Relaxed structures: GaP/In0.3125Ga0.6875P on Al0.625Ga0.375P(001)

Each layer is strained to the substrate's lattice, and an alloy is one quasirandom cell.

Bulk GaP, strained in its (001) plane (GaP), relaxed in r2SCAN+rVV10:
{"group": "I-4m2", "cell": {"a": 3.856, "c": 5.418}, "sites": [["Ga", "2a", 0, 0, 0], ["P", "2d", 0, 0.5, 0.75]]}

Bulk In0.3125Ga0.6875P, strained in its (001) plane (11 Ga, 5 In and 16 P atoms), relaxed in r2SCAN+rVV10:
32
Lattice="7.7117 0 0 0 7.7117 0 0 0 11.3874" pbc="T T T"
In 0.012 3.892 0.709
Ga 3.851 3.898 0.711
In 0.015 7.669 0.711
In 3.846 7.68 0.713
P 2.02 3.858 2.23
P 5.692 3.969 2.15
P 1.929 0.005 2.33
P 5.788 7.603 2.25
In 5.775 1.954 3.629
Ga 1.944 5.766 3.643
Ga 5.767 5.761 3.637
Ga 1.948 1.95 3.653
P 3.87 5.779 5.011
P 7.696 5.765 4.991
P 0.089 1.94 5.097
P 3.774 1.931 5.116
Ga 3.859 3.886 6.405
Ga 7.707 3.885 6.408
Ga 3.858 7.68 6.403
Ga 7.706 7.678 6.405
P 1.93 3.955 7.715
P 1.94 7.606 7.734
P 5.764 0.001 7.801
P 5.779 3.856 7.781
In 1.949 1.938 9.175
Ga 5.758 1.946 9.179
Ga 1.948 5.765 9.16
Ga 5.763 5.768 9.168
P 0.015 5.781 10.461
P 7.613 1.923 10.581
P 3.838 5.697 10.561
P 3.946 2.026 10.681

A superlattice of the two layers (39 Ga, 9 In and 48 P atoms), relaxed in r2SCAN:
96
Lattice="7.7117 0 0 0 7.7117 0 0 0 33.3355" pbc="T T T"
Ga 0.024 7.694 0.649
Ga 0.026 3.873 0.696
Ga 3.834 3.872 0.708
Ga 3.834 7.694 0.694
P 5.789 3.858 2.021
P 1.918 7.693 2.05
P 5.795 7.709 2.001
P 1.926 3.875 2.071
Ga 1.925 1.924 3.383
Ga 5.789 1.924 3.365
Ga 1.925 5.789 3.419
Ga 5.789 5.788 3.37
P 3.861 1.926 4.723
P 7.708 1.927 4.728
P 3.868 5.787 4.737
P 7.701 5.786 4.742
Ga 3.861 0.003 6.081
Ga 7.707 0.003 6.081
Ga 3.861 3.853 6.081
Ga 7.707 3.853 6.081
P 1.927 0.001 7.424
P 5.785 0.002 7.43
P 1.925 3.856 7.429
P 5.786 3.855 7.435
Ga 1.923 1.925 8.777
Ga 5.787 1.925 8.777
Ga 1.923 5.788 8.778
Ga 5.787 5.788 8.779
P 3.858 1.925 10.113
P 7.708 1.918 10.133
P 3.856 5.787 10.118
P 7.709 5.795 10.138
Ga 3.859 0.004 11.464
Ga 7.706 0.004 11.511
Ga 3.859 3.853 11.452
Ga 7.705 3.853 11.465
P 1.953 0.01 12.831
P 1.933 3.848 12.788
P 5.776 3.855 12.811
P 5.755 0.003 12.853
Ga 1.949 5.765 14.134
Ga 5.758 1.95 14.189
Ga 1.95 1.951 14.174
Ga 5.757 5.764 14.183
P 0.021 5.781 15.438
P 0.006 1.93 15.471
P 3.825 5.694 15.541
P 3.845 2.026 15.576
In 0.032 3.871 17.032
Ga 3.823 3.878 17.033
In 0.039 7.695 17.026
In 3.822 7.701 17.033
P 5.689 3.944 18.44
P 5.789 7.619 18.535
P 2.018 3.853 18.566
P 1.928 0.006 18.664
In 5.774 1.95 19.937
Ga 5.767 5.76 19.906
Ga 1.948 1.948 19.976
Ga 1.943 5.765 19.961
P 3.882 5.778 21.302
P 7.685 5.764 21.281
P 0.085 1.938 21.401
P 3.778 1.929 21.422
Ga 3.864 3.888 22.696
Ga 7.703 3.886 22.697
Ga 3.863 7.675 22.694
Ga 7.702 7.674 22.695
P 1.93 3.956 23.996
P 1.939 7.604 24.015
P 5.766 0 24.088
P 5.78 3.856 24.068
Ga 1.947 5.765 25.437
Ga 5.765 5.768 25.446
In 1.948 1.937 25.452
Ga 5.761 1.945 25.457
P 0.014 5.781 26.732
P 3.841 5.698 26.827
P 7.612 1.921 26.857
P 3.95 2.024 26.951
In 0.008 3.894 28.361
Ga 3.857 3.901 28.354
In 0.01 7.665 28.367
In 3.854 7.677 28.362
P 5.689 3.98 29.801
P 2.027 3.859 29.856
P 5.786 7.592 29.909
P 1.934 0.004 29.962
Ga 1.955 1.955 31.267
In 5.77 1.958 31.258
Ga 1.95 5.763 31.261
Ga 5.763 5.757 31.307
P 0.013 5.756 32.621
P 3.767 1.934 32.736
P 0.099 1.952 32.694
P 3.844 5.776 32.663
